Relaxed point defects in ZnHgSn2P4 (I-4)

Each is one defect in a periodic cell, named by the atoms that it adds and removes. Nearby atoms may have rearranged, and its site needn't be the most stable one. Unless it was free, the lattice is the bulk crystal's, which may come from another functional.

One interstitial Zn atom (Hg6P24Sn12Zn7, charge +2), loosely relaxed in r2SCAN:
49
Lattice="2.8875 -8.6624 -5.7493 2.8875 8.6624 -5.7493 8.6624 -2.8875 5.7493" pbc="T T T"
Hg 5.811 -2.847 -8.583
Hg 5.809 2.888 -8.587
P 4.323 -4.272 -7.103
P 7.292 -1.435 -7.095
P 4.258 1.548 -7.083
Zn 2.92 -2.922 -5.751
Zn 2.918 -8.616 -5.721
Sn 5.799 -5.782 -5.735
Zn 8.664 -2.812 -5.737
Sn 5.781 0.047 -5.737
Sn 11.557 0.011 -5.723
Zn 2.948 2.954 -5.696
P 4.311 -7.271 -4.356
P 7.305 -4.246 -4.41
P 4.301 -1.516 -4.41
P 7.264 1.555 -4.351
P 13.102 -4.165 -4.296
P 10.074 -1.495 -4.333
P 4.312 4.319 -4.337
Sn 5.78 -8.657 -2.872
Sn 5.768 -2.923 -2.939
Hg 8.672 0.043 -2.919
Sn 5.806 2.948 -2.861
Hg 8.579 -5.707 -2.806
Sn 11.573 -2.831 -2.831
Hg 3.03 -0.102 -2.769
P 7.159 -7.191 -1.367
P 4.434 -4.358 -1.367
P 10.244 -4.421 -1.396
P 1.359 -1.375 -1.363
P 4.445 1.439 -1.381
P 7.14 4.47 -1.365
P 10.166 -10.158 -1.329
P 7.138 -1.484 -1.331
P 10.206 1.54 -1.306
Zn 8.733 -0.017 -0.105
Zn 5.785 -5.794 -0.016
Sn 8.65 -3.065 0.009
Sn 2.91 -2.865 -0.008
Zn 5.725 -0.009 0.012
Sn 8.7 3.107 0.04
P 7.292 1.368 1.33
P 10.196 -7.163 1.376
P 7.134 -4.458 1.418
P 4.38 -1.364 1.395
P 10.087 -1.386 1.368
Sn 8.736 -5.762 2.828
Hg 5.805 -2.849 2.871
Sn 8.677 0.001 3

One interstitial Sn atom (Hg6P24Sn13Zn6, charge +4), loosely relaxed in r2SCAN:
49
Lattice="2.8875 -8.6624 -5.7493 2.8875 8.6624 -5.7493 8.6624 -2.8875 5.7493" pbc="T T T"
Hg 5.818 -2.921 -8.651
Hg 5.702 2.914 -8.6
P 4.137 -4.159 -7.23
P 7.272 -1.442 -7.229
P 4.263 1.468 -7.119
Zn 8.7 -2.648 -5.862
Sn 5.444 -5.716 -5.844
Sn 5.802 0.001 -5.782
Zn 2.923 2.844 -5.758
Sn 5.744 5.723 -5.782
Zn 2.924 -2.85 -5.682
Sn 11.535 -0.008 -5.722
Zn 8.628 2.899 -5.725
Sn 8.66 -5.76 -5.247
P 6.991 -4.036 -4.659
P 4.173 -7.271 -4.383
P 13.112 -4.25 -4.363
P 10.06 -1.502 -4.355
P 7.281 1.49 -4.389
P 4.259 4.238 -4.398
P 4.385 -1.532 -4.348
Sn 5.717 -8.645 -2.997
Hg 2.767 -0.173 -3.028
Sn 5.772 2.869 -2.974
Sn 11.604 -2.853 -2.939
Hg 8.666 0.034 -2.891
Sn 5.746 -2.898 -2.747
Hg 8.691 -5.759 -2.141
P 10.329 1.314 -1.49
P 4.375 -4.432 -1.362
P 1.374 -1.399 -1.362
P 7.218 -1.42 -1.416
P 10.134 -10.184 -1.323
P 7.016 -7.273 -1.341
P 10.309 -4.222 -1.282
P 7.145 4.249 -1.27
P 4.407 1.533 -1.246
Zn 5.724 -0.242 -0.096
Sn 8.996 2.849 -0.112
Sn 8.664 -2.83 0.073
P 7.425 1.151 1.059
P 10.177 -7.138 1.326
P 7.183 -4.436 1.367
P 4.313 -1.418 1.356
P 10.159 -1.306 1.435
Hg 5.912 -2.755 2.726
Sn 8.735 -5.771 2.824
Sn 8.62 -0.04 2.964
Zn 8.668 -2.905 5.729

One interstitial Sn atom (Hg6P24Sn13Zn6, charge +2), relaxed in r2SCAN:
49
Lattice="2.8875 -8.6624 -5.7493 2.8875 8.6624 -5.7493 8.6624 -2.8875 5.7493" pbc="T T T"
Hg 5.76 -2.817 -7.381
P 4.368 1.422 -7.258
P 4.045 -4.479 -6.911
P 7.488 -1.263 -6.911
Sn 5.795 -5.88 -5.689
Zn 8.745 -2.867 -5.635
Sn 5.809 0.154 -5.639
P 4.471 4.084 -4.709
P 12.983 -4.237 -4.588
P 4.253 -7.347 -4.382
P 7.278 -4.274 -4.4
P 4.325 -1.492 -4.413
P 10.152 -1.525 -4.312
P 7.327 1.606 -4.28
Sn 5.822 -8.655 -2.962
Hg 8.632 -5.806 -2.859
Hg 2.953 -5.715 -2.936
Sn 11.614 -2.983 -2.891
Sn 5.809 -2.879 -2.929
Hg 2.879 -0.006 -2.938
Hg 8.694 -0.039 -2.867
Sn 5.736 2.937 -2.882
Sn 11.514 2.886 -2.909
P 1.367 -1.387 -1.462
P 7.039 4.556 -1.513
P 10.177 -10.129 -1.442
P 7.12 -7.188 -1.38
P 4.45 -4.36 -1.442
P 10.182 -4.419 -1.415
P 7.148 -1.405 -1.406
P 4.375 1.404 -1.445
P 10.15 1.481 -1.327
Zn 11.555 -0.262 -0.225
Sn 8.424 3.005 -0.179
Sn 8.643 -2.938 -0.075
Sn 2.945 -2.825 -0.146
Zn 5.755 0.009 -0.096
Sn 8.669 -8.672 -0.034
Zn 5.762 -5.761 -0.033
Zn 11.449 -5.718 0.09
P 7.163 -4.417 1.326
P 4.39 -1.358 1.293
P 10.136 -1.431 1.278
P 7.074 1.411 1.279
P 10.113 -7.156 1.387
Sn 10.754 1.911 1.534
Sn 8.603 -0.01 2.706
Hg 5.831 -2.845 2.772
Zn 8.693 -2.861 5.629

One interstitial Sn atom (Hg6P24Sn13Zn6, charge +3, atomic moments summing to 0.6 μB), loosely relaxed in r2SCAN:
49
Lattice="2.8875 -8.6624 -5.7493 2.8875 8.6624 -5.7493 8.6624 -2.8875 5.7493" pbc="T T T"
Hg 5.811 -2.938 -8.637
Hg 5.715 2.916 -8.6
P 4.147 -4.188 -7.208
P 7.281 -1.462 -7.216
P 4.269 1.462 -7.126
Zn 8.713 -2.695 -5.861
Sn 5.492 -5.707 -5.807
Sn 5.799 -0.015 -5.78
Zn 2.922 2.845 -5.769
Sn 5.737 5.744 -5.771
Zn 2.91 -2.846 -5.701
Sn 11.553 -0.013 -5.734
Zn 8.639 2.9 -5.737
Sn 8.656 -5.74 -5.28
P 6.991 -4.019 -4.572
P 4.183 -7.274 -4.381
P 13.11 -4.271 -4.366
P 4.335 -1.507 -4.354
P 10.069 -1.507 -4.367
P 7.286 1.486 -4.406
P 4.262 4.235 -4.402
Sn 5.72 -8.655 -2.986
Hg 2.831 -0.083 -2.951
Sn 5.779 2.864 -2.979
Sn 11.61 -2.863 -2.945
Hg 8.668 0.02 -2.894
Sn 5.697 -2.848 -2.753
Hg 8.718 -5.793 -2.229
P 10.312 1.324 -1.482
P 4.371 -4.41 -1.352
P 1.373 -1.394 -1.376
P 7.185 -1.393 -1.404
P 7.202 4.297 -1.364
P 10.14 -10.199 -1.342
P 7.034 -7.271 -1.347
P 10.29 -4.227 -1.304
P 4.355 1.484 -1.333
Zn 5.724 -0.165 -0.068
Sn 8.945 2.828 -0.085
Zn 11.552 5.751 -0.018
Sn 8.653 -2.828 0.054
P 7.406 1.171 1.189
P 10.177 -7.136 1.33
P 7.185 -4.427 1.355
P 4.329 -1.404 1.355
P 10.175 -1.333 1.409
Sn 8.725 -5.764 2.822
Hg 5.843 -2.829 2.774
Sn 8.671 -0.088 2.961

One interstitial Sn atom (Hg6P24Sn13Zn6, charge +1, atomic moments summing to 0.5 μB), relaxed in r2SCAN:
49
Lattice="2.8875 -8.6624 -5.7493 2.8875 8.6624 -5.7493 8.6624 -2.8875 5.7493" pbc="T T T"
Hg 5.752 -2.878 -7.336
P 4.332 1.406 -7.262
P 7.465 -1.286 -6.845
P 3.987 -4.499 -6.727
Zn 8.623 2.886 -5.776
Sn 5.801 -5.871 -5.65
Zn 8.767 -2.893 -5.64
Sn 5.786 0.152 -5.639
P 4.518 4.008 -4.857
P 12.98 -4.239 -4.679
P 4.256 -7.361 -4.366
P 7.312 -4.285 -4.376
P 4.312 -1.46 -4.367
P 10.189 -1.56 -4.329
P 7.31 1.587 -4.272
Sn 2.266 4.907 -4.091
Sn 5.779 -8.706 -2.928
Hg 2.931 -5.735 -2.927
Sn 11.648 -3.037 -2.917
Sn 5.82 -2.88 -2.946
Hg 8.718 -0.064 -2.903
Hg 2.859 0.028 -2.911
Sn 11.476 2.879 -2.898
Sn 5.722 2.973 -2.919
Hg 8.618 -5.84 -2.824
P 10.227 -10.051 -1.519
P 4.454 -4.356 -1.463
P 1.344 -1.38 -1.466
P 4.366 1.444 -1.45
P 7.056 4.552 -1.535
P 7.095 -7.218 -1.369
P 10.191 -4.439 -1.416
P 7.151 -1.409 -1.417
P 10.124 1.447 -1.347
Zn 11.468 -0.267 -0.267
Sn 2.95 -2.813 -0.174
Sn 8.426 2.964 -0.195
Sn 8.694 -8.682 -0.051
Sn 8.639 -2.952 -0.082
Zn 5.752 0.019 -0.114
Zn 11.428 -5.668 0.162
P 7.143 -4.422 1.318
P 10.122 -1.447 1.265
P 4.377 -1.349 1.286
P 7.059 1.418 1.268
P 10.089 -7.147 1.412
Sn 8.73 0.138 2.671
Hg 5.854 -2.808 2.777
Zn 8.68 -2.797 5.587

P in place of one Hg atom (Hg5P25Sn12Zn6, charge +3), loosely relaxed in r2SCAN:
48
Lattice="2.8875 -8.6624 -5.7493 2.8875 8.6624 -5.7493 8.6624 -2.8875 5.7493" pbc="T T T"
Hg 5.78 -2.867 -8.62
Sn 8.697 -0.007 -8.532
P 4.417 1.641 -7.293
P 4.254 -4.271 -7.155
P 7.299 -1.506 -7.108
Sn 5.768 -5.685 -5.751
Zn 8.682 -2.911 -5.756
Sn 5.863 0.036 -5.755
Zn 8.644 2.793 -5.755
Zn 2.982 -2.892 -5.743
Zn 14.356 -2.857 -5.731
Sn 11.595 -0.103 -5.745
Sn 5.67 5.765 -5.744
P 7.3 -4.269 -4.359
P 13.046 -4.287 -4.392
P 10.042 -1.529 -4.365
P 4.274 -1.436 -4.413
P 7.253 1.531 -4.317
P 4.258 4.243 -4.349
P 4.16 -7.135 -4.202
Sn 5.76 -2.877 -2.986
P 2.895 -5.766 -2.877
Hg 8.752 -5.766 -2.861
Sn 11.571 -2.901 -2.944
Hg 2.862 0.03 -2.875
Hg 8.654 5.743 -2.885
Hg 8.597 -0.067 -2.846
Sn 5.728 2.881 -2.831
Sn 11.51 2.887 -2.8
P 4.243 -4.507 -1.548
P 10.216 -10.165 -1.44
P 1.349 -1.348 -1.356
P 10.123 1.364 -1.388
P 7.138 4.372 -1.384
P 7.241 -7.159 -1.331
P 10.245 -4.354 -1.338
P 7.051 -1.46 -1.349
P 4.337 1.386 -1.324
Sn 8.664 -2.891 -0.021
Zn 5.741 0.004 0.014
Zn 11.569 0.076 -0.042
Sn 8.633 2.878 -0.014
P 7.184 -4.444 1.326
P 4.332 -1.377 1.348
P 10.194 -1.376 1.303
P 7.167 1.355 1.361
P 10.307 -7.281 1.54
Sn 8.705 0.003 2.81

P in place of one Zn atom (Hg6P25Sn12Zn5, charge +3), relaxed in r2SCAN:
48
Lattice="2.8875 -8.6624 -5.7493 2.8875 8.6624 -5.7493 8.6624 -2.8875 5.7493" pbc="T T T"
Hg 5.897 -2.929 -8.576
Sn 8.63 -0.077 -8.6
Hg 5.654 2.944 -8.581
P 4.235 -4.251 -7.153
P 7.27 -1.497 -7.055
P 4.26 1.49 -7.092
Sn 5.761 -5.755 -5.837
Zn 2.896 2.907 -5.763
Zn 8.632 2.867 -5.769
Zn 8.627 -2.943 -5.718
Sn 5.746 -0.002 -5.705
Sn 11.495 -0.004 -5.68
Sn 5.805 5.785 -5.682
P 4.167 -7.339 -4.423
P 7.208 -4.31 -4.354
P 13.162 -4.193 -4.426
P 4.241 -1.533 -4.353
P 10.023 -1.547 -4.362
P 7.263 1.511 -4.374
P 4.294 4.248 -4.383
Hg 8.654 -5.779 -2.869
Sn 5.758 -2.883 -2.879
Sn 11.567 -2.822 -2.876
Hg 8.634 -0.002 -2.874
Hg 2.943 0.101 -2.911
Sn 5.789 2.875 -2.879
Sn 11.469 2.911 -2.908
Hg 8.641 5.655 -2.908
P 7.133 -7.191 -1.407
P 4.371 -4.365 -1.393
P 10.206 -4.383 -1.438
P 7.135 -1.397 -1.385
P 4.427 1.395 -1.353
P 10.192 1.383 -1.402
P 7.131 4.37 -1.353
P 10.244 -10.256 -1.326
P 1.315 -1.279 -1.337
Sn 8.691 -2.875 -0.072
Sn 8.683 2.864 -0.063
Zn 11.534 -5.745 -0.024
P 0.006 0.005 -0.004
Zn 5.828 0.02 0.013
P 7.177 -4.387 1.293
P 10.17 -1.373 1.324
P 10.137 -7.1 1.359
P 4.422 -1.344 1.411
P 7.21 1.386 1.411
Sn 8.741 -0.016 2.84

Hg in place of one P atom (Hg7P23Sn12Zn6, charge +1), loosely relaxed in r2SCAN:
48
Lattice="2.8875 -8.6624 -5.7493 2.8875 8.6624 -5.7493 8.6624 -2.8875 5.7493" pbc="T T T"
Hg 5.891 -2.814 -8.734
Sn 8.589 -0.157 -8.41
Hg 5.517 3.1 -8.341
P 4.252 -4.098 -7.288
P 4.263 1.39 -7.07
P 7.29 -1.668 -6.961
Sn 5.726 -5.588 -5.92
Zn 2.919 -2.831 -5.8
Zn 8.75 -2.989 -5.657
Sn 5.82 -0.062 -5.692
Sn 11.548 -0.01 -5.712
Zn 2.904 2.878 -5.74
Hg 4.264 -7.319 -4.422
P 7.269 -4.293 -4.36
P 13.012 -4.275 -4.409
P 7.305 1.503 -4.378
P 4.333 4.244 -4.406
P 4.269 -1.514 -4.345
P 10.077 -1.53 -4.341
Hg 8.643 -5.819 -2.864
Sn 5.8 -2.882 -2.9
Sn 11.543 -2.92 -2.879
Hg 2.938 0.082 -2.878
Sn 5.82 2.883 -2.895
Hg 8.66 -0.015 -2.844
P 10.175 -10.06 -1.428
P 7.158 -7.226 -1.356
P 4.452 -4.354 -1.355
P 10.141 -4.373 -1.385
P 1.417 -1.378 -1.4
P 7.104 -1.371 -1.358
P 10.232 1.38 -1.4
P 4.41 1.48 -1.383
P 7.194 4.373 -1.387
Zn 11.238 5.55 -0.308
Zn 5.808 -5.81 -0.003
Sn 2.916 -2.86 0.028
Sn 8.662 -2.848 -0.02
Zn 5.721 0.035 -0.006
Sn 8.666 2.831 -0.041
P 10.213 -7.137 1.33
P 7.153 1.371 1.343
P 7.205 -4.404 1.35
P 10.154 -1.351 1.369
P 4.344 -1.317 1.427
Hg 5.794 -2.901 2.834
Sn 8.691 0.073 2.83
Sn 8.694 -5.767 2.855

Hg in place of one P atom (Hg7P23Sn12Zn6, charge +3), relaxed in r2SCAN:
48
Lattice="2.8875 -8.6624 -5.7493 2.8875 8.6624 -5.7493 8.6624 -2.8875 5.7493" pbc="T T T"
Hg 5.846 -2.919 -8.672
Sn 8.776 -0.168 -8.42
Hg 5.515 3.124 -8.328
P 4.199 -4.213 -7.185
P 7.265 -1.572 -7.061
P 4.248 1.412 -7.098
Sn 5.944 -5.495 -5.981
Zn 8.756 -2.923 -5.73
Sn 5.8 -0.019 -5.698
Sn 11.567 -0.012 -5.71
Zn 8.676 2.867 -5.743
Sn 5.769 5.777 -5.719
Hg 4.196 -7.264 -4.434
P 4.264 -1.496 -4.361
P 10.073 -1.512 -4.361
P 7.305 1.502 -4.375
P 4.305 4.22 -4.389
P 13.011 -4.319 -4.336
P 7.295 -4.224 -4.33
Hg 8.703 -5.805 -2.871
Sn 11.527 -2.912 -2.878
Sn 5.764 -2.844 -2.881
Hg 8.67 -0.008 -2.851
Hg 2.884 0.053 -2.898
Sn 5.826 2.881 -2.905
P 10.166 -10.114 -1.406
P 7.182 -7.166 -1.353
P 4.441 -4.355 -1.352
P 10.152 -4.366 -1.379
P 1.411 -1.393 -1.394
P 7.125 -1.369 -1.376
P 4.404 1.421 -1.397
P 10.21 1.384 -1.389
P 7.176 4.369 -1.386
Zn 11.247 5.492 -0.265
Zn 11.551 -5.711 -0.009
Sn 8.648 -2.857 -0.023
Zn 5.774 0.029 -0.014
Zn 11.551 -0.007 -0.008
Sn 8.66 2.833 -0.03
P 10.191 -7.118 1.348
P 7.185 -4.398 1.347
P 10.157 -1.367 1.347
P 4.373 -1.334 1.364
P 7.159 1.368 1.36
Hg 5.775 -2.919 2.833
Sn 8.672 -0.009 2.819
Sn 8.657 -5.761 2.871

Hg in place of one P atom (Hg7P23Sn12Zn6, charge -1), loosely relaxed in r2SCAN:
48
Lattice="2.8875 -8.6624 -5.7493 2.8875 8.6624 -5.7493 8.6624 -2.8875 5.7493" pbc="T T T"
Hg 5.882 -2.824 -8.669
Sn 8.563 0.185 -8.468
Hg 5.528 3.101 -8.273
P 4.323 -4.193 -7.203
P 7.389 -1.562 -7.056
P 4.25 1.37 -7.051
Zn 2.977 -2.86 -5.789
Sn 5.751 -5.734 -5.694
Zn 8.777 -2.921 -5.715
Sn 5.86 -0.08 -5.719
Zn 2.89 2.873 -5.733
Hg 3.873 -7.403 -4.49
P 12.99 -4.347 -4.445
P 7.366 -4.228 -4.375
P 10.141 -1.524 -4.36
P 7.318 1.509 -4.395
P 4.322 4.253 -4.42
P 4.31 -1.514 -4.334
Hg 8.642 -5.804 -2.853
Sn 11.581 -2.953 -2.904
Sn 5.844 -2.903 -2.905
Hg 8.685 -0.026 -2.873
Sn 5.802 2.874 -2.914
Hg 2.934 0.047 -2.826
P 10.076 -10.145 -1.569
P 10.196 -4.38 -1.367
P 1.342 -1.379 -1.4
P 7.139 -1.39 -1.361
P 10.216 1.38 -1.396
P 4.43 1.48 -1.375
P 7.19 4.357 -1.422
P 7.272 -7.211 -1.252
P 4.488 -4.356 -1.337
Zn 11.187 5.614 -0.282
Sn 8.783 -8.702 0.032
Zn 5.868 -5.798 0.014
Sn 8.693 -2.863 -0.012
Sn 2.888 -2.838 -0.006
Zn 5.715 -0.006 -0.019
Sn 8.611 2.803 -0.024
P 10.253 -7.121 1.378
P 7.2 -4.373 1.365
P 10.163 -1.356 1.39
P 4.22 -1.237 1.372
P 7.128 1.32 1.365
Hg 5.633 -2.849 2.691
Sn 8.681 -5.77 2.844
Sn 8.691 0.054 2.873

Hg in place of one P atom (Hg7P23Sn12Zn6, charge -3), loosely relaxed in r2SCAN:
48
Lattice="2.8875 -8.6624 -5.7493 2.8875 8.6624 -5.7493 8.6624 -2.8875 5.7493" pbc="T T T"
Hg 5.879 -2.872 -8.601
Hg 5.547 3.119 -8.418
P 4.31 -4.245 -7.155
P 7.422 -1.54 -7.086
P 4.251 1.43 -7.033
Zn 2.96 -2.879 -5.766
Sn 5.869 -0.063 -5.753
Zn 8.752 -2.928 -5.721
Zn 2.924 2.904 -5.723
Sn 5.694 -5.824 -5.62
Hg 3.669 -7.266 -4.442
P 13.011 -4.361 -4.414
P 7.341 -4.244 -4.385
P 4.317 -1.508 -4.354
P 10.151 -1.543 -4.37
P 7.348 1.508 -4.405
P 4.351 4.261 -4.406
Sn 5.622 -8.469 -2.9
Sn 5.818 -2.929 -2.904
Sn 11.612 -2.924 -2.884
Hg 8.732 -0.021 -2.869
Sn 5.835 2.865 -2.912
Hg 8.617 -5.792 -2.811
Hg 2.966 0.074 -2.823
P 10.151 -10.213 -1.506
P 4.441 -4.387 -1.364
P 10.211 -4.38 -1.366
P 1.38 -1.387 -1.423
P 7.154 -1.404 -1.384
P 10.246 1.409 -1.384
P 4.473 1.48 -1.364
P 7.198 4.358 -1.402
P 7.207 -7.264 -1.311
Zn 11.31 5.529 -0.24
Sn 8.788 -8.697 0.007
Zn 5.862 -5.808 -0.045
Sn 8.68 -2.873 -0.008
Sn 2.95 -2.82 0.002
Zn 5.744 -0.027 -0.021
Sn 8.609 2.787 0.013
P 7.11 -4.345 1.322
P 10.132 -7.027 1.372
P 10.161 -1.345 1.378
P 4.3 -1.241 1.392
P 7.107 1.3 1.406
Sn 8.634 -5.696 2.813
Hg 5.648 -2.81 2.763
Sn 8.678 0.017 2.891

Hg in place of one P atom (Hg7P23Sn12Zn6, charge +2, atomic moments summing to 0.6 μB), relaxed in r2SCAN:
48
Lattice="2.8875 -8.6624 -5.7493 2.8875 8.6624 -5.7493 8.6624 -2.8875 5.7493" pbc="T T T"
Hg 5.865 -2.874 -8.699
Sn 8.694 -0.168 -8.418
Hg 5.512 3.111 -8.338
P 4.229 -4.155 -7.233
P 4.25 1.403 -7.086
P 7.274 -1.617 -7.015
Sn 5.829 -5.563 -5.924
Zn 2.905 -2.828 -5.778
Zn 2.892 2.881 -5.75
Zn 8.683 2.862 -5.751
Zn 8.757 -2.943 -5.699
Sn 5.807 -0.037 -5.696
Sn 11.562 -0.008 -5.717
Sn 5.785 5.787 -5.723
Hg 4.228 -7.3 -4.411
P 13.005 -4.305 -4.37
P 7.291 -4.246 -4.354
P 4.267 -1.505 -4.353
P 10.078 -1.512 -4.355
P 7.303 1.505 -4.378
P 4.318 4.232 -4.399
Hg 8.676 -5.804 -2.874
Sn 5.787 -2.863 -2.893
Sn 11.533 -2.915 -2.882
Hg 8.662 -0.011 -2.851
Hg 2.911 0.068 -2.888
Sn 5.819 2.882 -2.899
P 10.18 -10.092 -1.411
P 7.171 -7.19 -1.361
P 4.445 -4.354 -1.359
P 10.148 -4.369 -1.383
P 1.416 -1.385 -1.398
P 7.116 -1.37 -1.367
P 4.41 1.449 -1.391
P 10.217 1.382 -1.395
P 7.182 4.373 -1.388
Zn 11.247 5.511 -0.272
Sn 8.655 -2.853 -0.023
Zn 5.749 0.033 -0.013
Sn 8.657 2.831 -0.037
P 10.199 -7.123 1.338
P 7.194 -4.401 1.346
P 10.154 -1.359 1.358
P 4.365 -1.33 1.391
P 7.155 1.367 1.354
Hg 5.79 -2.911 2.84
Sn 8.685 0.034 2.83
Sn 8.671 -5.762 2.866

Hg in place of one P atom (Hg7P23Sn12Zn6, charge -2, atomic moments summing to 0.5 μB), loosely relaxed in r2SCAN:
48
Lattice="2.8875 -8.6624 -5.7493 2.8875 8.6624 -5.7493 8.6624 -2.8875 5.7493" pbc="T T T"
Hg 5.882 -2.855 -8.618
Hg 5.541 3.116 -8.348
P 4.317 -4.229 -7.173
P 7.409 -1.538 -7.077
P 4.249 1.41 -7.036
Zn 2.969 -2.876 -5.775
Sn 5.722 -5.803 -5.654
Zn 8.755 -2.926 -5.723
Sn 5.865 -0.067 -5.741
Zn 2.904 2.892 -5.727
Hg 3.708 -7.304 -4.449
P 13.005 -4.358 -4.421
P 7.347 -4.242 -4.384
P 10.147 -1.539 -4.367
P 7.335 1.508 -4.404
P 4.337 4.256 -4.409
P 4.32 -1.512 -4.349
Sn 5.834 -2.917 -2.904
Sn 11.602 -2.933 -2.89
Hg 8.714 -0.022 -2.878
Sn 5.823 2.868 -2.914
Sn 5.646 -8.457 -2.831
Hg 8.63 -5.792 -2.828
Hg 2.956 0.061 -2.833
P 10.118 -10.183 -1.528
P 10.21 -4.38 -1.366
P 1.371 -1.39 -1.416
P 7.156 -1.398 -1.377
P 10.223 1.399 -1.388
P 4.456 1.474 -1.374
P 7.196 4.355 -1.41
P 7.246 -7.244 -1.283
P 4.471 -4.373 -1.348
Zn 11.259 5.546 -0.269
Sn 8.787 -8.702 0.024
Zn 5.875 -5.804 -0.015
Sn 8.69 -2.87 -0.012
Sn 2.92 -2.84 -0.005
Zn 5.736 -0.023 -0.026
Sn 8.611 2.797 0.001
P 7.151 -4.347 1.347
P 10.182 -7.069 1.381
P 10.16 -1.351 1.385
P 4.257 -1.241 1.368
P 7.119 1.311 1.386
Hg 5.631 -2.81 2.736
Sn 8.648 -5.729 2.829
Sn 8.684 0.034 2.883

Hg in place of one Sn atom (Hg7P24Sn11Zn6, charge -2), relaxed in r2SCAN:
48
Lattice="2.8875 -8.6624 -5.7493 2.8875 8.6624 -5.7493 8.6624 -2.8875 5.7493" pbc="T T T"
Zn 5.763 -0.004 -11.464
Hg 5.852 -2.882 -8.604
Sn 8.647 -0.059 -8.618
Hg 5.717 2.863 -8.59
P 4.256 -4.284 -7.128
P 7.309 -1.493 -7.123
P 4.228 1.492 -7.113
Sn 5.776 -5.783 -5.758
Zn 8.641 -2.884 -5.798
Sn 5.783 5.75 -5.752
Zn 2.885 -2.883 -5.723
Hg 5.776 0.002 -5.74
Sn 11.511 -0.004 -5.747
Zn 8.66 2.88 -5.7
P 4.295 -7.292 -4.362
P 7.249 -4.251 -4.383
P 4.269 -1.545 -4.384
P 10.027 -1.533 -4.39
P 7.288 1.525 -4.373
P 4.302 4.227 -4.383
P 13.026 -4.256 -4.337
Hg 8.65 -5.764 -2.865
Sn 5.717 -2.887 -2.9
Sn 11.552 -2.829 -2.862
Hg 2.911 -0.067 -2.884
Hg 8.664 0.047 -2.889
Sn 5.836 2.866 -2.904
Sn 11.553 2.883 -2.868
Hg 8.655 5.774 -2.874
P 10.174 -10.146 -1.362
P 7.125 -7.182 -1.384
P 4.412 -4.403 -1.368
P 10.186 -4.365 -1.383
P 7.152 -1.418 -1.403
P 4.409 1.409 -1.397
P 7.147 4.373 -1.36
P 1.357 -1.405 -1.345
P 10.184 1.413 -1.348
Sn 8.675 -2.875 -0.011
Zn 5.793 0.001 -0.039
Zn 11.563 -0.012 -0.033
Sn 8.673 2.908 0.006
P 4.394 -1.365 1.341
P 10.125 -7.15 1.357
P 7.199 -4.393 1.374
P 10.159 -1.367 1.383
P 7.177 1.372 1.369
Sn 8.664 -0.003 2.874

Hg in place of one Sn atom (Hg7P24Sn11Zn6, charge -1, atomic moments summing to 0.6 μB), relaxed in r2SCAN:
48
Lattice="2.8875 -8.6624 -5.7493 2.8875 8.6624 -5.7493 8.6624 -2.8875 5.7493" pbc="T T T"
Zn 5.766 0.001 -11.469
Hg 5.834 -2.885 -8.618
Sn 8.653 -0.05 -8.619
Hg 5.72 2.867 -8.609
P 4.26 -4.278 -7.131
P 7.292 -1.494 -7.143
P 4.251 1.494 -7.125
Sn 5.777 -5.782 -5.761
Zn 8.628 -2.876 -5.782
Sn 11.518 -0.004 -5.755
Zn 2.904 2.869 -5.768
Sn 5.788 5.754 -5.752
Zn 2.885 -2.885 -5.725
Hg 5.783 -0.004 -5.7
Zn 8.667 2.884 -5.703
P 4.296 -7.29 -4.369
P 13.028 -4.253 -4.35
P 7.246 -4.247 -4.383
P 4.269 -1.547 -4.389
P 10.029 -1.527 -4.394
P 7.287 1.54 -4.377
P 4.308 4.226 -4.384
Hg 8.648 -5.767 -2.873
Sn 5.719 -2.888 -2.884
Sn 11.548 -2.84 -2.854
Hg 2.904 -0.065 -2.884
Hg 8.657 0.032 -2.89
Sn 5.827 2.869 -2.879
Sn 11.555 2.881 -2.858
P 10.175 -10.152 -1.368
P 7.13 -7.174 -1.386
P 4.407 -4.411 -1.371
P 10.178 -4.373 -1.384
P 7.153 -1.413 -1.399
P 4.405 1.398 -1.396
P 10.176 1.399 -1.358
P 7.146 4.392 -1.359
P 1.362 -1.402 -1.346
Sn 8.677 -2.877 -0.005
Zn 5.791 0 -0.033
Sn 8.665 2.905 0.013
P 4.398 -1.366 1.344
P 10.126 -7.146 1.353
P 7.201 -4.397 1.375
P 10.162 -1.367 1.383
P 7.175 1.368 1.368
Hg 5.772 -2.891 2.869
Sn 8.664 -0.001 2.882

Zn in place of one P atom (Hg6P23Sn12Zn7, charge +1), loosely relaxed in r2SCAN:
48
Lattice="2.8875 -8.6624 -5.7493 2.8875 8.6624 -5.7493 8.6624 -2.8875 5.7493" pbc="T T T"
Hg 5.89 -2.83 -8.69
Sn 8.52 -0.062 -8.513
Hg 5.567 3.045 -8.424
P 4.279 -4.145 -7.245
P 4.277 1.4 -7.087
P 7.316 -1.611 -7
Sn 5.68 -5.68 -5.83
Zn 2.929 -2.84 -5.805
Zn 8.727 -2.976 -5.682
Sn 5.822 -0.058 -5.697
Sn 11.526 -0.007 -5.736
Zn 2.916 2.883 -5.743
Zn 4.215 -7.277 -4.419
P 7.257 -4.293 -4.377
P 13.023 -4.283 -4.387
P 10.069 -1.532 -4.352
P 7.295 1.51 -4.368
P 4.33 4.248 -4.397
P 4.276 -1.517 -4.348
Hg 8.639 -5.8 -2.871
Sn 5.805 -2.886 -2.898
Sn 11.542 -2.914 -2.88
Hg 2.948 0.078 -2.881
Sn 5.803 2.882 -2.877
Hg 8.66 -0.013 -2.849
P 10.199 -10.063 -1.409
P 7.138 -7.218 -1.387
P 4.446 -4.369 -1.37
P 10.152 -4.375 -1.386
P 1.428 -1.375 -1.389
P 7.113 -1.376 -1.356
P 10.232 1.38 -1.396
P 4.401 1.467 -1.359
P 7.192 4.372 -1.383
Zn 11.267 5.558 -0.264
Zn 5.806 -5.811 -0.004
Sn 2.924 -2.869 0.03
Sn 8.67 -2.854 -0.018
Zn 5.73 0.027 0.001
Sn 8.671 2.836 -0.034
P 10.203 -7.141 1.312
P 7.205 -4.403 1.355
P 10.165 -1.354 1.364
P 4.341 -1.308 1.432
P 7.161 1.372 1.354
Hg 5.793 -2.895 2.847
Sn 8.707 0.073 2.835
Sn 8.696 -5.765 2.868
